Relaxed structures from a DFT study of the aqueous cleavage of the B-N bond of B(NH2)(OH)-NHB(NH2)2 (a cluster model of boron nitride) by OH⁻; 3 further explicit waters

They can include metastable forms and fragments. Learned potentials proposed many of the starting structures.

The reactants' complex (2 B, 15 H, 4 N and 5 O atoms, charge -1, singlet), relaxed in B3LYP-D4 in a continuum of water:
26
pbc="F F F"
N -1.981 -0.674 -1.01
B -1.358 0.511 -1.577
N -1.651 0.876 -2.927
N -0.41 1.266 -0.8
B -0.018 1.119 0.601
N 1.074 1.993 1.055
O -0.546 0.195 1.426
O 3.026 -0.137 0.759
O 0.921 -2.013 1.017
O 0.293 0.215 3.883
O -0.138 -2.724 -1.507
H -1.957 -0.72 0.008
H -2.872 -0.982 -1.392
H -2.304 0.365 -3.51
H -1.235 1.679 -3.387
H 0.044 2.026 -1.302
H 1.312 2.827 0.523
H 1.165 2.158 2.055
H 2.384 -0.881 0.817
H 2.446 0.659 0.839
H 0.639 -2.341 0.136
H 0.33 -1.221 1.178
H 1.237 0.009 3.833
H -0.021 0.22 2.912
H -0.811 -1.992 -1.398
H 0.432 -2.431 -2.234

The products' complex (2 B, 15 H, 4 N and 5 O atoms, charge -1, singlet), relaxed in B3LYP-D4 in a continuum of water:
26
pbc="F F F"
N -0.912 0.334 2.679
B 0.458 0.336 2.216
N 1.129 1.598 1.991
N 1.117 -0.889 1.904
B -0.182 -1.449 -1.44
N 1.057 -1.851 -2.045
O -0.74 -0.237 -1.607
O -0.79 -2.448 -0.638
O 0.742 1.914 -0.895
O -0.474 0.839 -4.008
O -2.545 0.421 0.237
H -1.258 1.142 3.19
H -1.299 -0.53 3.052
H 2.145 1.61 1.94
H 0.775 2.434 2.45
H 0.845 1.842 0.081
H 1.58 -1.241 -2.662
H 1.464 -2.773 -1.931
H -1.603 -2.105 -0.24
H 1.995 -0.91 1.396
H 0.619 -1.772 1.873
H 0.222 1.105 -1.15
H 0.106 1.604 -3.882
H -0.556 0.431 -3.091
H -1.889 0.175 -0.48
H -2.006 0.42 1.059

An intermediate (2 B, 15 H, 4 N and 5 O atoms, charge -1, singlet), relaxed in B3LYP-D4 in a continuum of water:
26
pbc="F F F"
N -1.044 -2.526 0.594
B -0.701 -1.64 -0.48
N -0.154 -2.222 -1.708
N -0.804 -0.224 -0.357
B -0.963 0.62 0.9
N -1.016 2.12 0.478
O 0.215 0.415 1.817
O 2.465 0.728 0.363
O 2.616 -1.631 -1.138
O 1.105 2.72 -1.032
O -2.156 0.206 1.712
H -1.056 -3.535 0.497
H -1.456 -2.183 1.454
H -0.329 -3.207 -1.896
H -0.243 -1.68 -2.565
H -0.439 0.291 -1.154
H -1.08 2.728 1.299
H -1.859 2.314 -0.067
H 0.145 0.973 2.603
H 1.683 0.577 0.961
H 2.547 -0.793 -0.622
H 1.681 -1.878 -1.342
H 1.373 3.626 -0.819
H 0.275 2.534 -0.438
H -2.943 0.206 1.15
H 2.138 1.46 -0.211

An intermediate (2 B, 15 H, 4 N and 5 O atoms, charge -1, singlet), relaxed in B3LYP-D4 in a continuum of water:
26
pbc="F F F"
N -2.522 1.879 0.009
B -1.429 1.155 0.542
N -0.631 1.612 1.608
N -1.101 -0.182 -0.09
B -0.273 -0.134 -1.563
N -0.071 -1.605 -1.923
O -1.147 0.546 -2.521
O 0.947 0.602 -1.366
O 1.722 0.157 2.929
O 1.322 -2.696 0.22
O 2.558 -0.359 0.562
H -2.808 2.784 0.369
H -3.086 1.546 -0.764
H 0.136 1.079 2.021
H -0.793 2.51 2.053
H -1.959 -0.716 -0.256
H -0.949 -2.074 -2.156
H 0.521 -1.688 -2.752
H -1.188 1.496 -2.339
H 1.557 0.217 -0.675
H -0.535 -0.756 0.543
H 1.47 -0.7 3.302
H 0.779 -2.408 -0.572
H 1.86 -1.868 0.398
H 2.105 -0.061 1.998
H 3.515 -0.337 0.423
